Relaxed structures: Fm-3m ThGe(100) on Fm-3m Al(100)

4 cells of ThGe(100) on 9 of Al(100), with [01-1] along [011]; the film is strained by −1.8% and −1.8% in the plane and +0.4% along its normal. The learned potential PET-MAD placed the film on the substrate, for up to three pairs of terminations. DFT then relaxed up to 6 Å on each side of the interface, with the rest of the substrate held and the rest of the film rigid, and the same atoms of each slab alone.

The interface (54 Al, 16 Ge and 16 Th atoms), relaxed in r2SCAN+rVV10:
86
Lattice="8.4381 0 0 0 8.4381 0 0 0 35.84" pbc="T T F"
Al 1.404 1.403 6.999
Al 4.217 1.403 6.999
Al 7.029 1.403 6.999
Al 1.404 4.216 6.999
Al 4.217 4.216 6.999
Al 7.029 4.216 6.999
Al 1.404 7.028 6.999
Al 4.217 7.028 6.999
Al 7.029 7.028 6.999
Al 2.81 2.811 9.029
Al 5.623 2.811 9.029
Al 8.435 2.811 9.029
Al 2.81 5.624 9.029
Al 5.623 5.624 9.029
Al 8.435 5.624 9.029
Al 2.81 8.436 9.029
Al 5.623 8.436 9.029
Al 8.435 8.436 9.029
Al 1.406 1.406 11.043
Al 4.219 1.406 11.043
Al 7.031 1.406 11.043
Al 1.406 4.219 11.043
Al 4.219 4.219 11.043
Al 7.031 4.219 11.043
Al 1.406 7.032 11.043
Al 4.219 7.032 11.043
Al 7.031 7.032 11.043
Al 2.829 2.828 13.065
Al 5.625 2.829 13.057
Al 8.422 2.828 13.065
Al 2.829 5.625 13.057
Al 5.625 5.625 13.064
Al 8.421 5.625 13.057
Al 2.828 8.421 13.065
Al 5.625 8.42 13.057
Al 8.422 8.421 13.065
Al 1.405 1.406 14.922
Al 4.257 1.406 15.002
Al 6.993 1.406 15.004
Al 4.244 4.244 15.023
Al 7.006 4.243 15.024
Al 1.406 4.257 15.003
Al 1.406 6.993 15.003
Al 4.244 7.006 15.023
Al 7.006 7.006 15.024
Al 0.008 0.007 16.794
Al 2.805 0.006 16.79
Al 0.007 2.805 16.793
Al 2.806 2.805 16.789
Al 5.624 2.826 17.045
Al 2.825 5.625 17.045
Al 8.422 5.625 17.045
Al 5.624 8.423 17.045
Al 5.625 5.624 17.159
Ge 1.395 1.403 19.159
Ge 5.616 1.404 19.4
Ge 1.398 5.623 19.4
Th 3.524 3.53 19.691
Th 7.707 3.532 19.692
Ge 5.614 5.622 19.706
Th 3.524 7.715 19.691
Th 7.707 7.713 19.692
Th 1.397 1.403 22.586
Th 5.616 1.403 22.613
Th 1.397 5.622 22.613
Ge 3.498 3.504 22.65
Ge 7.733 3.504 22.651
Th 5.616 5.622 22.677
Ge 3.498 7.74 22.65
Ge 7.733 7.74 22.651
Ge 1.394 1.404 25.682
Ge 5.613 1.404 25.682
Th 3.507 3.512 25.658
Th 7.726 3.512 25.658
Ge 1.394 5.623 25.682
Ge 5.613 5.623 25.682
Th 3.507 7.731 25.658
Th 7.726 7.731 25.658
Th 1.402 1.4 28.622
Th 5.621 1.4 28.622
Th 1.402 5.619 28.622
Th 5.621 5.619 28.622
Ge 3.513 3.509 28.808
Ge 7.732 3.509 28.808
Ge 3.513 7.728 28.808
Ge 7.732 7.728 28.808

The strained slab of Fm-3m ThGe(100) alone (16 Ge and 16 Th atoms), relaxed in r2SCAN+rVV10:
32
Lattice="8.4381 0 0 0 8.4381 0 0 0 22.4" pbc="T T F"
Ge 1.399 1.398 6.587
Ge 5.618 1.398 6.587
Ge 1.399 5.617 6.587
Ge 5.618 5.617 6.587
Th 3.508 3.508 6.693
Th 7.727 3.508 6.693
Th 3.508 7.727 6.693
Th 7.727 7.727 6.693
Th 1.397 1.399 9.662
Th 5.616 1.399 9.662
Ge 3.507 3.508 9.66
Ge 7.726 3.508 9.66
Th 1.397 5.618 9.662
Th 5.616 5.618 9.662
Ge 3.507 7.727 9.66
Ge 7.726 7.727 9.66
Ge 1.395 1.399 12.715
Ge 5.614 1.399 12.715
Th 3.508 3.507 12.691
Th 7.727 3.507 12.691
Ge 1.395 5.618 12.715
Ge 5.614 5.618 12.715
Th 3.508 7.726 12.691
Th 7.727 7.726 12.691
Th 1.402 1.395 15.655
Th 5.621 1.395 15.655
Th 1.402 5.614 15.655
Th 5.621 5.614 15.655
Ge 3.514 3.504 15.841
Ge 7.732 3.504 15.841
Ge 3.514 7.723 15.841
Ge 7.732 7.723 15.841
